Relaxed structures from a DFT study of the L12 Al3Sc(111) / 8.1 Si atoms per nm² / L12 Al3Sc(111) junction

They can include metastable forms and reference structures, such as a clean host or a free molecule. Learned potentials proposed many of the starting structures, and made any amorphous part.

The stack (Al93Sc31Si7), relaxed in r2SCAN under constraints:
131
Lattice="10.0101 0 0 -5.005 8.669 0 0 0 37" pbc="T T F"
Al 1.668 0 6.5
Sc 6.673 0 6.5
Al -0.834 1.445 6.5
Al 4.171 1.445 6.5
Sc 1.668 2.89 6.5
Al 6.673 2.89 6.5
Al -0.834 4.335 6.5
Al 4.171 4.335 6.5
Sc -3.337 5.779 6.5
Al 1.668 5.779 6.5
Al -0.834 7.224 6.5
Al 4.171 7.224 6.5
Sc 3.337 0 8.859
Al 8.342 0 8.859
Al 0.834 1.445 8.859
Al 5.839 1.445 8.859
Sc -1.668 2.89 8.859
Al 3.337 2.89 8.859
Al 0.834 4.335 8.859
Al 5.839 4.335 8.859
Al -1.668 5.779 8.859
Sc 3.337 5.779 8.859
Al -4.171 7.224 8.859
Al 0.834 7.224 8.859
Al 5.005 0.002 11.222
Al 2.507 1.439 11.227
Al 7.509 1.442 11.234
Al 0.004 2.886 11.232
Sc 5.003 2.892 11.239
Al -2.504 4.338 11.222
Al 2.502 4.337 11.222
Sc -0.002 5.781 11.239
Al 4.998 5.78 11.219
Al -2.497 7.233 11.222
Al 2.504 7.221 11.224
Sc -5.002 8.665 11.261
Al 1.681 0.011 13.625
Al 4.174 1.43 13.59
Al -0.835 1.451 13.644
Sc 1.697 2.886 13.592
Al 6.702 2.893 13.612
Al -0.853 4.304 13.613
Al 4.176 4.344 13.588
Sc -3.354 5.814 13.562
Al 1.665 5.768 13.585
Al -0.847 7.229 13.59
Al 4.156 7.221 13.615
Sc 1.66 8.644 13.594
Al 5.906 1.466 15.92
Al 8.36 2.843 15.866
Al 3.323 2.88 15.906
Al 0.78 4.28 15.935
Al 5.888 4.319 15.905
Al -1.675 5.701 15.893
Al 0.845 7.231 15.909
Sc 3.299 5.767 15.972
Al 5.811 7.267 15.987
Sc -1.649 8.659 16.025
Al 8.377 0.032 16.058
Al 0.789 1.432 16.055
Al 7.526 4.272 18.133
Si 4.917 0.001 18.228
Si 2.497 1.28 18.231
Si 7.588 1.554 18.154
Sc 4.928 2.81 18.211
Si -0.151 2.889 18.152
Si 2.575 4.433 18.222
Sc 0.061 5.833 18.21
Al 5.031 5.837 18.199
Si 2.633 7.127 18.237
Si -2.565 7.198 18.204
Al 9.197 1.395 20.341
Sc 1.692 2.884 20.312
Sc 1.648 8.647 20.321
Sc -3.299 5.776 20.449
Al 4.198 7.252 20.408
Al -3.39 8.647 20.367
Al 4.16 1.42 20.512
Al 6.677 2.879 20.472
Al -0.821 4.322 20.466
Al 4.197 4.359 20.483
Al 1.695 5.769 20.505
Al -0.85 7.221 20.491
Al 0.841 1.444 22.754
Al 5.854 1.415 22.797
Al 3.324 2.872 22.798
Sc 8.347 2.873 22.787
Al 0.849 4.301 22.793
Al 5.848 4.325 22.811
Al -1.664 5.763 22.816
Sc 3.342 5.766 22.815
Al 0.849 7.223 22.802
Al 5.843 7.209 22.789
Sc -1.673 8.651 22.802
Al 3.327 8.658 22.759
Sc 5.009 8.656 25.13
Al 2.501 1.437 25.162
Al 7.51 1.424 25.161
Al 0.009 2.873 25.16
Sc 5.008 2.874 25.151
Al 2.504 4.315 25.171
Al 7.513 4.32 25.169
Sc 0.007 5.764 25.152
Al 5.013 5.766 25.172
Al -2.501 7.207 25.172
Al 2.503 7.219 25.166
Al 0.006 8.655 25.17
Al 4.175 1.429 27.533
Al 9.18 1.429 27.533
Sc 1.672 2.874 27.533
Al 6.677 2.874 27.533
Al -0.83 4.319 27.533
Al 4.175 4.319 27.533
Al 1.672 5.764 27.533
Sc 6.677 5.764 27.533
Al -0.83 7.209 27.533
Al 4.175 7.209 27.533
Al -3.333 8.654 27.533
Sc 1.672 8.654 27.533
Al 0.838 1.429 29.892
Al 5.843 1.429 29.892
Al 3.341 2.874 29.892
Sc 8.346 2.874 29.892
Al 0.838 4.319 29.892
Al 5.843 4.319 29.892
Al -1.664 5.764 29.892
Sc 3.341 5.764 29.892
Al 0.838 7.209 29.892
Al 5.843 7.209 29.892
Sc -1.664 8.654 29.892
Al 3.341 8.654 29.892

The stack (Al93Sc31Si7), relaxed in r2SCAN under constraints:
131
Lattice="10.0101 0 0 -5.005 8.669 0 0 0 37" pbc="T T F"
Al 1.668 0 6.5
Sc 6.673 0 6.5
Al -0.834 1.445 6.5
Al 4.171 1.445 6.5
Sc 1.668 2.89 6.5
Al 6.673 2.89 6.5
Al -0.834 4.335 6.5
Al 4.171 4.335 6.5
Sc -3.337 5.779 6.5
Al 1.668 5.779 6.5
Al -0.834 7.224 6.5
Al 4.171 7.224 6.5
Sc 3.337 0 8.859
Al 8.342 0 8.859
Al 0.834 1.445 8.859
Al 5.839 1.445 8.859
Sc -1.668 2.89 8.859
Al 3.337 2.89 8.859
Al 0.834 4.335 8.859
Al 5.839 4.335 8.859
Al -1.668 5.779 8.859
Sc 3.337 5.779 8.859
Al -4.171 7.224 8.859
Al 0.834 7.224 8.859
Al 5.002 0.001 11.229
Al 2.509 1.437 11.234
Al 7.51 1.451 11.221
Al 0.001 2.888 11.217
Al -2.5 4.329 11.21
Al 2.509 4.344 11.234
Al 5.001 5.781 11.219
Al -2.495 7.233 11.222
Al 2.508 7.219 11.23
Sc 5.004 2.892 11.26
Sc 0.001 5.787 11.256
Sc 5.008 8.661 11.258
Al -0.842 4.325 13.548
Sc 6.68 0.009 13.604
Al 4.166 1.419 13.604
Al 9.167 1.444 13.561
Sc 1.666 2.89 13.594
Al 6.66 2.891 13.586
Al 4.166 4.361 13.601
Sc -3.331 5.769 13.57
Al 1.68 5.79 13.61
Al -0.835 7.246 13.618
Al 4.16 7.209 13.613
Al -3.312 8.662 13.606
Al 3.491 2.9 15.837
Al 0.759 1.363 15.853
Sc -1.669 2.9 15.913
Al 0.769 4.427 15.852
Al -1.645 5.793 15.883
Al 0.834 7.233 15.948
Al 5.819 7.231 15.911
Al 3.335 8.663 15.937
Al 5.874 1.46 15.956
Al 5.903 4.393 15.993
Sc 3.326 0.035 16.147
Sc 3.331 5.748 16.117
Si 1.334 0.078 18.125
Al 9.11 1.365 18.126
Si 4.403 1.656 18.127
Sc 1.754 2.893 18.077
Si 6.572 2.874 18.13
Si 4.386 4.125 18.125
Al -0.811 4.458 18.122
Si 1.424 5.784 18.13
Al -3.126 6.136 18.147
Si -0.598 7.075 18.131
Si 4.219 7.485 18.129
Sc 3.33 0.021 20.098
Sc 3.345 5.76 20.13
Al 8.278 0.011 20.318
Al 5.892 1.398 20.302
Sc -1.677 2.909 20.335
Al 5.9 4.407 20.284
Al 0.884 7.291 20.307
Al 0.83 1.485 20.385
Al 3.345 2.892 20.406
Al 0.851 4.321 20.388
Al -1.661 5.787 20.38
Al 5.833 7.222 20.359
Al 5.001 0.007 22.638
Al 5.014 5.794 22.645
Al 2.533 7.219 22.645
Sc 0.01 0.021 22.675
Al 2.534 1.436 22.669
Al 7.521 1.461 22.682
Al 0.012 2.905 22.704
Sc 5.033 2.904 22.66
Al -2.49 4.355 22.683
Al 2.539 4.362 22.672
Sc 0.026 5.789 22.678
Al -2.478 7.253 22.652
Al 1.691 0.011 25.038
Sc 6.691 0.009 25.008
Al 4.186 1.447 25.03
Al -0.82 1.459 25.047
Sc 1.69 2.902 25.026
Al 6.692 2.902 25.042
Al -0.818 4.348 25.045
Al 4.188 4.351 25.033
Sc -3.319 5.793 25.009
Al 1.697 5.793 25.04
Al -0.82 7.245 25.033
Al 4.186 7.228 25.033
Sc 3.357 0.012 27.403
Al 8.362 0.012 27.403
Al 0.855 1.457 27.403
Al 5.86 1.457 27.403
Sc -1.648 2.902 27.403
Al 3.357 2.902 27.403
Al 0.855 4.347 27.403
Al 5.86 4.347 27.403
Al -1.648 5.792 27.403
Sc 3.357 5.792 27.403
Al -4.15 7.236 27.403
Al 0.855 7.236 27.403
Sc 0.02 0.012 29.762
Al 5.025 0.012 29.762
Al 2.523 1.457 29.762
Al 7.528 1.457 29.762
Al 0.02 2.902 29.762
Sc 5.026 2.902 29.762
Al -2.482 4.347 29.762
Al 2.523 4.347 29.762
Sc 0.02 5.792 29.762
Al 5.026 5.792 29.762
Al -2.482 7.236 29.762
Al 2.523 7.236 29.762

The stack (Al93Sc31Si7), relaxed in r2SCAN under constraints:
131
Lattice="10.0101 0 0 -5.005 8.669 0 0 0 37" pbc="T T F"
Al 1.668 0 6.5
Sc 6.673 0 6.5
Al -0.834 1.445 6.5
Al 4.171 1.445 6.5
Sc 1.668 2.89 6.5
Al 6.673 2.89 6.5
Al -0.834 4.335 6.5
Al 4.171 4.335 6.5
Sc -3.337 5.779 6.5
Al 1.668 5.779 6.5
Al -0.834 7.224 6.5
Al 4.171 7.224 6.5
Sc 3.337 0 8.859
Al 8.342 0 8.859
Al 0.834 1.445 8.859
Al 5.839 1.445 8.859
Sc -1.668 2.89 8.859
Al 3.337 2.89 8.859
Al 0.834 4.335 8.859
Al 5.839 4.335 8.859
Al -1.668 5.779 8.859
Sc 3.337 5.779 8.859
Al -4.171 7.224 8.859
Al 0.834 7.224 8.859
Sc 0.003 0.006 11.248
Al 5.001 -0.001 11.224
Al 2.507 1.437 11.221
Al 7.51 1.451 11.225
Al -0.006 2.89 11.22
Sc 5.006 2.885 11.246
Al 2.502 4.334 11.226
Al 7.509 4.327 11.223
Sc -0.005 5.779 11.249
Al 5.007 5.78 11.227
Al -2.499 7.231 11.222
Al 2.502 7.227 11.229
Sc 6.66 0.024 13.583
Al 4.155 1.438 13.609
Al 9.157 1.453 13.608
Sc 1.653 2.864 13.564
Al 6.682 2.899 13.61
Al -0.839 4.314 13.608
Al 4.154 4.362 13.622
Sc -3.31 5.781 13.573
Al 1.695 5.779 13.62
Al -0.836 7.243 13.608
Al 4.159 7.205 13.62
Al -3.322 8.659 13.61
Al 5.852 1.42 15.915
Al 0.848 1.469 15.909
Al 3.339 2.959 15.914
Al 0.889 4.355 15.916
Al 5.783 4.378 15.929
Al -1.692 5.776 15.903
Al 3.308 5.813 15.927
Al 0.881 7.199 15.935
Al 5.791 7.178 15.931
Al 3.341 8.612 15.939
Sc 8.336 2.881 16.098
Sc -1.667 8.666 16.098
Si 4.913 5.781 18.124
Sc 0.098 0.046 18.222
Si 2.512 1.556 18.189
Sc 5.085 2.835 18.213
Si 0.114 2.915 18.197
Si 7.488 4.343 18.209
Al 2.53 4.396 18.16
Sc -0.115 5.766 18.214
Si -2.515 7.178 18.211
Si 7.465 1.269 18.312
Al 2.494 7.242 18.25
Si 0.181 8.642 18.309
Sc 1.685 2.821 20.425
Sc -3.295 5.748 20.374
Al 4.279 1.354 20.49
Al 9.1 1.365 20.493
Al 6.723 2.767 20.498
Al -0.808 4.281 20.5
Al 4.191 4.3 20.492
Al 1.71 5.805 20.487
Al 4.134 7.214 20.497
Al -0.708 7.267 20.501
Al -3.283 8.63 20.506
Al 0.863 1.405 22.833
Al 5.904 1.367 22.777
Al 3.374 2.835 22.824
Sc -1.619 2.864 22.829
Al 0.887 4.291 22.824
Al 5.896 4.296 22.818
Sc 3.388 5.718 22.833
Al -1.635 5.752 22.822
Al -4.135 7.168 22.82
Al 0.902 7.22 22.784
Sc -1.644 8.629 22.831
Al 3.336 8.624 22.79
Al 2.544 1.406 25.195
Al 7.55 1.401 25.185
Al 0.044 2.844 25.197
Sc 5.047 2.849 25.178
Al -2.465 4.296 25.191
Al 2.542 4.287 25.194
Sc 0.043 5.734 25.177
Al 5.052 5.737 25.193
Al -2.46 7.174 25.194
Al 2.546 7.181 25.186
Sc -4.959 8.624 25.183
Al 0.042 8.626 25.186
Al -0.792 1.401 27.559
Al 4.213 1.401 27.559
Sc 1.711 2.846 27.559
Al 6.716 2.846 27.559
Al -0.792 4.291 27.559
Al 4.213 4.291 27.559
Sc -3.294 5.736 27.559
Al 1.711 5.736 27.559
Al -0.792 7.18 27.559
Al 4.213 7.18 27.559
Al -3.294 8.625 27.559
Sc 1.711 8.625 27.559
Al 0.877 1.401 29.919
Al 5.882 1.401 29.919
Sc -1.626 2.846 29.919
Al 3.379 2.846 29.919
Al 0.877 4.291 29.919
Al 5.882 4.291 29.919
Al -1.626 5.736 29.919
Sc 3.379 5.736 29.919
Al -4.128 7.18 29.919
Al 0.877 7.18 29.919
Sc -1.626 8.625 29.919
Al 3.379 8.625 29.919

The stack (Al93Sc31Si7), relaxed in r2SCAN under constraints:
131
Lattice="10.0101 0 0 -5.005 8.669 0 0 0 37" pbc="T T F"
Al 1.668 0 6.5
Sc 6.673 0 6.5
Al -0.834 1.445 6.5
Al 4.171 1.445 6.5
Sc 1.668 2.89 6.5
Al 6.673 2.89 6.5
Al -0.834 4.335 6.5
Al 4.171 4.335 6.5
Sc -3.337 5.779 6.5
Al 1.668 5.779 6.5
Al -0.834 7.224 6.5
Al 4.171 7.224 6.5
Sc 3.337 0 8.859
Al 8.342 0 8.859
Al 0.834 1.445 8.859
Al 5.839 1.445 8.859
Sc -1.668 2.89 8.859
Al 3.337 2.89 8.859
Al 0.834 4.335 8.859
Al 5.839 4.335 8.859
Al -1.668 5.779 8.859
Sc 3.337 5.779 8.859
Al -4.171 7.224 8.859
Al 0.834 7.224 8.859
Sc 0.002 0.004 11.243
Al 5.001 -0.001 11.231
Al 2.506 1.436 11.223
Al 7.51 1.452 11.225
Al -0.005 2.89 11.226
Sc 5.005 2.888 11.242
Al -2.499 4.33 11.229
Al 2.503 4.339 11.221
Al 5.005 5.78 11.218
Al -2.499 7.229 11.23
Al 2.503 7.222 11.226
Sc -0.003 5.778 11.266
Sc 6.677 0.007 13.601
Al 4.161 1.43 13.6
Al -0.843 1.461 13.596
Sc 1.667 2.887 13.581
Al 6.689 2.893 13.597
Al -0.841 4.326 13.63
Al 4.167 4.335 13.575
Sc -3.336 5.78 13.596
Al 1.67 5.783 13.606
Al -0.84 7.239 13.629
Al 4.17 7.229 13.577
Al -3.319 8.668 13.604
Al 5.828 1.438 15.914
Al 0.824 1.463 15.904
Al 3.316 2.912 15.906
Al 5.852 4.342 15.909
Sc 3.388 5.786 15.943
Al -4.156 7.212 15.912
Al 3.327 8.656 15.932
Al 0.826 4.367 15.969
Al -1.624 5.777 15.985
Al 0.841 7.215 15.964
Sc 3.318 0.026 16.085
Sc 8.315 2.856 16.065
Si 2.441 1.561 18.174
Sc 5.017 2.904 18.192
Si 0.071 2.991 18.177
Si -2.443 4.433 18.185
Al 2.42 4.376 18.21
Si 4.898 5.787 18.195
Al 0.015 5.896 18.217
Si -2.504 7.081 18.192
Sc -4.963 8.662 18.2
Si 5.173 0.013 18.276
Si 7.417 1.284 18.283
Al 2.436 7.274 18.291
Sc 1.642 2.789 20.428
Al -0.831 4.329 20.387
Sc 6.6 5.732 20.368
Al -0.778 7.234 20.419
Al 4.238 1.338 20.457
Al 9.045 1.36 20.468
Al 6.675 2.758 20.473
Al 4.117 4.289 20.502
Al 1.646 5.779 20.477
Al 4.059 7.215 20.508
Al -3.337 8.613 20.481
Al 5.853 1.358 22.746
Al 0.846 7.218 22.73
Al 0.804 1.401 22.815
Al 3.319 2.829 22.812
Sc 8.34 2.866 22.791
Al 0.831 4.287 22.784
Al 5.846 4.287 22.803
Al -1.688 5.75 22.76
Sc 3.341 5.714 22.835
Al 5.826 7.165 22.809
Sc -1.701 8.628 22.797
Al 3.28 8.624 22.771
Sc -0.014 5.73 25.126
Al 2.486 1.4 25.171
Al 7.493 1.398 25.158
Al -0.015 2.84 25.168
Sc 4.991 2.843 25.152
Al 2.484 4.281 25.172
Al 7.491 4.291 25.161
Al 4.999 5.732 25.177
Al -2.515 7.17 25.163
Al 2.489 7.178 25.164
Al -0.016 8.622 25.157
Sc 4.994 8.62 25.158
Al 4.157 1.397 27.532
Al 9.162 1.397 27.532
Sc 1.654 2.842 27.532
Al 6.659 2.842 27.532
Al -0.848 4.286 27.532
Al 4.157 4.286 27.532
Al 1.654 5.731 27.532
Sc 6.659 5.731 27.532
Al -0.848 7.176 27.532
Al 4.157 7.176 27.532
Al -3.351 8.621 27.532
Sc 1.654 8.621 27.532
Al 0.82 1.397 29.892
Al 5.825 1.397 29.892
Al 3.323 2.842 29.892
Sc 8.328 2.842 29.892
Al 0.82 4.286 29.892
Al 5.825 4.286 29.892
Al -1.682 5.731 29.892
Sc 3.323 5.731 29.892
Al 0.82 7.176 29.892
Al 5.825 7.176 29.892
Sc -1.682 8.621 29.892
Al 3.323 8.621 29.892

The stack (Al93Sc31Si7), relaxed in r2SCAN under constraints:
131
Lattice="10.0101 0 0 -5.005 8.669 0 0 0 37" pbc="T T F"
Al 1.668 0 6.5
Sc 6.673 0 6.5
Al -0.834 1.445 6.5
Al 4.171 1.445 6.5
Sc 1.668 2.89 6.5
Al 6.673 2.89 6.5
Al -0.834 4.335 6.5
Al 4.171 4.335 6.5
Sc -3.337 5.779 6.5
Al 1.668 5.779 6.5
Al -0.834 7.224 6.5
Al 4.171 7.224 6.5
Sc 3.337 0 8.859
Al 8.342 0 8.859
Al 0.834 1.445 8.859
Al 5.839 1.445 8.859
Sc -1.668 2.89 8.859
Al 3.337 2.89 8.859
Al 0.834 4.335 8.859
Al 5.839 4.335 8.859
Al -1.668 5.779 8.859
Sc 3.337 5.779 8.859
Al -4.171 7.224 8.859
Al 0.834 7.224 8.859
Sc 10.009 0 11.235
Al 2.502 1.444 11.222
Al 7.508 1.447 11.222
Al -0.003 2.894 11.221
Al -2.499 4.332 11.229
Al 2.505 4.341 11.23
Al 5.006 5.779 11.226
Al -2.498 7.227 11.224
Al 2.505 7.215 11.225
Al -0.002 8.667 11.225
Sc 5.004 2.891 11.258
Sc 0.002 5.779 11.258
Al 1.675 0 13.573
Al 4.166 1.434 13.598
Al 9.169 1.452 13.573
Sc 1.66 2.895 13.592
Al 6.683 2.893 13.602
Al -0.833 4.34 13.615
Al 4.158 4.347 13.614
Sc -3.33 5.78 13.602
Al 1.675 5.779 13.627
Al -0.834 7.221 13.61
Al 4.163 7.21 13.581
Sc 1.667 8.66 13.586
Al 8.33 0.02 15.884
Al 0.847 1.44 15.891
Al 5.826 1.464 15.926
Al 3.365 2.888 15.935
Al 5.84 7.212 15.886
Sc -1.625 2.908 15.96
Al 5.827 4.304 15.951
Al 0.825 4.371 16.049
Sc 3.326 5.818 16.029
Al 0.808 7.198 16.036
Sc -1.68 8.626 15.956
Al -1.631 5.776 16.059
Si 4.995 0.117 18.178
Al 2.523 1.467 18.179
Al 7.47 1.467 18.176
Si -0.01 2.841 18.178
Al 4.998 2.865 18.178
Si 2.587 4.253 18.182
Si 7.406 4.256 18.172
Si 4.996 5.706 18.177
Si -2.481 7.282 18.176
Si 2.462 7.283 18.179
Sc 4.996 8.619 18.178
Al -0.843 4.371 20.306
Sc -3.345 5.818 20.327
Al 1.612 5.776 20.296
Al -0.827 7.199 20.32
Al 4.165 1.465 20.43
Sc 1.606 2.908 20.395
Al 6.626 2.889 20.421
Al 4.164 4.304 20.404
Sc 1.661 8.626 20.399
Al 1.661 0.02 20.472
Al 9.144 1.44 20.464
Al 4.151 7.212 20.469
Al 0.814 4.341 22.741
Al 5.834 4.347 22.741
Al -1.694 5.779 22.728
Al 0.815 7.221 22.745
Al 8.316 0 22.782
Al 5.825 1.434 22.757
Al 0.822 1.452 22.782
Al 3.309 2.894 22.753
Sc 8.331 2.895 22.763
Sc 3.311 5.78 22.753
Al 5.829 7.21 22.774
Sc -1.686 8.66 22.769
Sc 9.992 0 25.121
Al 2.483 1.447 25.134
Al 7.489 1.444 25.133
Al -0.016 2.894 25.134
Sc 4.987 2.891 25.098
Al 2.48 4.332 25.127
Al 7.486 4.341 25.125
Sc -0.021 5.779 25.098
Al 4.985 5.78 25.13
Al -2.524 7.215 25.131
Al 2.479 7.227 25.132
Al -0.017 8.668 25.131
Al 1.649 0 27.497
Sc 6.654 0 27.497
Al 4.151 1.445 27.497
Al 9.156 1.445 27.497
Sc 1.649 2.89 27.497
Al 6.654 2.89 27.497
Al -0.854 4.335 27.497
Al 4.151 4.335 27.497
Al 1.649 5.779 27.497
Sc 6.654 5.779 27.497
Al -0.854 7.224 27.497
Al 4.151 7.224 27.497
Sc 3.317 0 29.856
Al 8.322 0 29.856
Al 0.815 1.445 29.856
Al 5.82 1.445 29.856
Al 3.317 2.89 29.856
Sc 8.322 2.89 29.856
Al 0.815 4.335 29.856
Al 5.82 4.335 29.856
Al -1.688 5.779 29.856
Sc 3.317 5.779 29.856
Al 0.815 7.224 29.856
Al 5.82 7.224 29.856

One of the parted halves (Al48Sc16Si7), relaxed in r2SCAN with the first 24 atoms held:
71
Lattice="10.0101 0 0 -5.005 8.669 0 0 0 37" pbc="T T F"
Al 1.668 0 6.5
Sc 6.673 0 6.5
Al -0.834 1.445 6.5
Al 4.171 1.445 6.5
Sc 1.668 2.89 6.5
Al 6.673 2.89 6.5
Al -0.834 4.335 6.5
Al 4.171 4.335 6.5
Sc -3.337 5.779 6.5
Al 1.668 5.779 6.5
Al -0.834 7.224 6.5
Al 4.171 7.224 6.5
Sc 3.337 0 8.859
Al 8.342 0 8.859
Al 0.834 1.445 8.859
Al 5.839 1.445 8.859
Sc -1.668 2.89 8.859
Al 3.337 2.89 8.859
Al 0.834 4.335 8.859
Al 5.839 4.335 8.859
Al -1.668 5.779 8.859
Sc 3.337 5.779 8.859
Al -4.171 7.224 8.859
Al 0.834 7.224 8.859
Al 5.014 0.001 11.224
Al 2.508 1.447 11.224
Al 7.515 1.454 11.244
Al -0.002 2.889 11.231
Sc 5.01 2.892 11.248
Al 2.504 4.34 11.229
Al 7.512 4.325 11.221
Al 4.992 5.781 11.214
Al -2.5 7.231 11.214
Al 2.5 7.221 11.228
Sc -0.003 0.004 11.263
Sc -0.004 5.772 11.251
Al 1.678 0.016 13.589
Al 4.18 1.447 13.591
Al -0.845 1.469 13.63
Sc 1.694 2.887 13.604
Al 6.682 2.884 13.627
Al -0.832 4.305 13.616
Al 4.171 4.35 13.597
Al 1.657 5.763 13.61
Sc 6.658 5.793 13.55
Al -0.839 7.211 13.581
Al 4.156 7.215 13.599
Sc 1.661 8.644 13.622
Al -1.669 5.728 15.812
Sc 3.351 0.019 15.917
Al 5.844 4.376 15.946
Al -4.145 7.265 15.922
Al 5.83 1.412 15.959
Al 3.358 2.892 16.03
Al 0.798 4.335 15.952
Sc 3.339 5.793 15.975
Al 0.802 7.194 16.047
Al 3.42 8.66 15.993
Al 0.861 1.477 16.117
Sc 8.301 2.834 16.099
Si -1.03 6.809 17.99
Si 7.257 0.981 18.069
Al -2.585 4.843 18.209
Si 5.18 6.228 18.198
Si -3.043 8.011 18.225
Si 2.494 1.673 18.273
Sc 5.184 2.901 18.308
Si 2.971 7.324 18.33
Al 0.402 3.107 18.384
Al 1.182 5.629 18.368
Si 8.124 2.763 19.248

One of the parted halves (Al48Sc16Si6), relaxed in r2SCAN with the first 24 atoms held:
70
Lattice="10.0101 0 0 -5.005 8.669 0 0 0 37" pbc="T T F"
Al 1.668 0 6.5
Sc 6.673 0 6.5
Al -0.834 1.445 6.5
Al 4.171 1.445 6.5
Sc 1.668 2.89 6.5
Al 6.673 2.89 6.5
Al -0.834 4.335 6.5
Al 4.171 4.335 6.5
Sc -3.337 5.779 6.5
Al 1.668 5.779 6.5
Al -0.834 7.224 6.5
Al 4.171 7.224 6.5
Sc 3.337 0 8.859
Al 8.342 0 8.859
Al 0.834 1.445 8.859
Al 5.839 1.445 8.859
Sc -1.668 2.89 8.859
Al 3.337 2.89 8.859
Al 0.834 4.335 8.859
Al 5.839 4.335 8.859
Al -1.668 5.779 8.859
Sc 3.337 5.779 8.859
Al -4.171 7.224 8.859
Al 0.834 7.224 8.859
Al 2.511 1.431 11.229
Al 7.518 1.453 11.229
Al -0.006 2.89 11.229
Sc 5.012 2.884 11.249
Al -2.496 4.33 11.229
Al 2.499 4.33 11.209
Al 5.008 5.783 11.216
Al -2.497 7.234 11.234
Al 2.504 7.223 11.216
Al 0.001 8.666 11.222
Sc 0.003 0.009 11.262
Sc -0.007 5.778 11.261
Al 4.174 1.424 13.605
Al -0.822 1.465 13.638
Sc 1.691 2.888 13.577
Al 6.705 2.88 13.614
Al -0.838 4.333 13.649
Al 4.173 4.333 13.563
Al 1.656 5.777 13.597
Sc 6.661 5.782 13.571
Al -0.85 7.234 13.625
Al 4.194 7.241 13.598
Sc 1.678 8.656 13.574
Al 1.68 0.003 13.651
Al 5.86 1.397 15.945
Al 3.361 2.872 15.938
Al 0.849 4.323 15.929
Al 5.829 4.319 15.89
Sc 3.349 5.776 15.861
Al -1.58 5.818 15.976
Al 0.853 7.201 15.981
Al 3.443 8.652 15.958
Sc 3.357 0.035 16.074
Al 0.873 1.427 16.105
Sc 8.326 2.884 16.104
Al -4.124 7.197 16.089
Si 7.32 0.997 18.02
Al -2.716 4.917 18.138
Si 2.558 1.783 18.21
Si 2.842 4.219 18.158
Si 4.881 5.738 18.164
Si 2.858 7.267 18.208
Sc 5.219 2.846 18.312
Al 0.852 5.774 18.303
Al 0.342 3.087 18.351
Si 8.074 2.835 19.238

One of the parted halves (Al45Sc15Si), relaxed in r2SCAN with the first 24 atoms held:
61
Lattice="10.0101 0 0 -5.005 8.669 0 0 0 37" pbc="T T F"
Sc 3.337 0 27.448
Al 8.342 0 27.448
Al 0.834 1.445 27.448
Al 5.839 1.445 27.448
Sc -1.669 2.89 27.448
Al 3.337 2.89 27.448
Al 0.834 4.335 27.448
Al 5.839 4.335 27.448
Al -1.669 5.78 27.448
Sc 3.337 5.78 27.448
Al -4.171 7.224 27.448
Al 0.834 7.224 27.448
Al 1.668 0 29.808
Sc 6.673 0 29.808
Al -0.834 1.445 29.808
Al 4.171 1.445 29.808
Sc 1.668 2.89 29.808
Al 6.673 2.89 29.808
Al -0.834 4.335 29.808
Al 4.171 4.335 29.808
Sc -3.337 5.78 29.808
Al 1.668 5.78 29.808
Al -0.834 7.224 29.808
Al 4.171 7.224 29.808
Si -3.338 5.781 19.104
Al 8.272 0.081 20.213
Al 5.803 1.35 20.217
Al 0.797 1.543 20.218
Al 3.267 2.812 20.213
Al 0.933 4.32 20.222
Al 0.933 7.242 20.221
Sc 8.285 2.981 20.332
Sc 3.438 5.781 20.331
Sc -1.725 8.582 20.332
Al 5.628 3.977 20.376
Al -1.256 5.781 20.377
Al 5.628 7.585 20.376
Al -0.83 1.437 22.646
Al 4.175 1.455 22.646
Sc -3.336 5.78 22.569
Al 1.657 5.78 22.647
Al 1.661 0.021 22.701
Al 6.666 2.871 22.701
Al -0.814 4.333 22.699
Al 4.157 4.321 22.7
Al -0.815 7.228 22.699
Al 4.157 7.241 22.7
Sc 6.673 0.001 22.79
Sc 1.668 2.891 22.79
Sc -0.006 0.01 25.063
Al 2.504 1.435 25.091
Al 7.509 1.456 25.091
Al -0.01 2.895 25.091
Sc 4.999 2.881 25.063
Al -2.511 4.349 25.056
Al 2.509 4.342 25.092
Sc 0.012 5.78 25.062
Al 5.021 5.78 25.057
Al -2.511 7.211 25.056
Al 2.509 7.218 25.092
Al -0.01 8.665 25.091
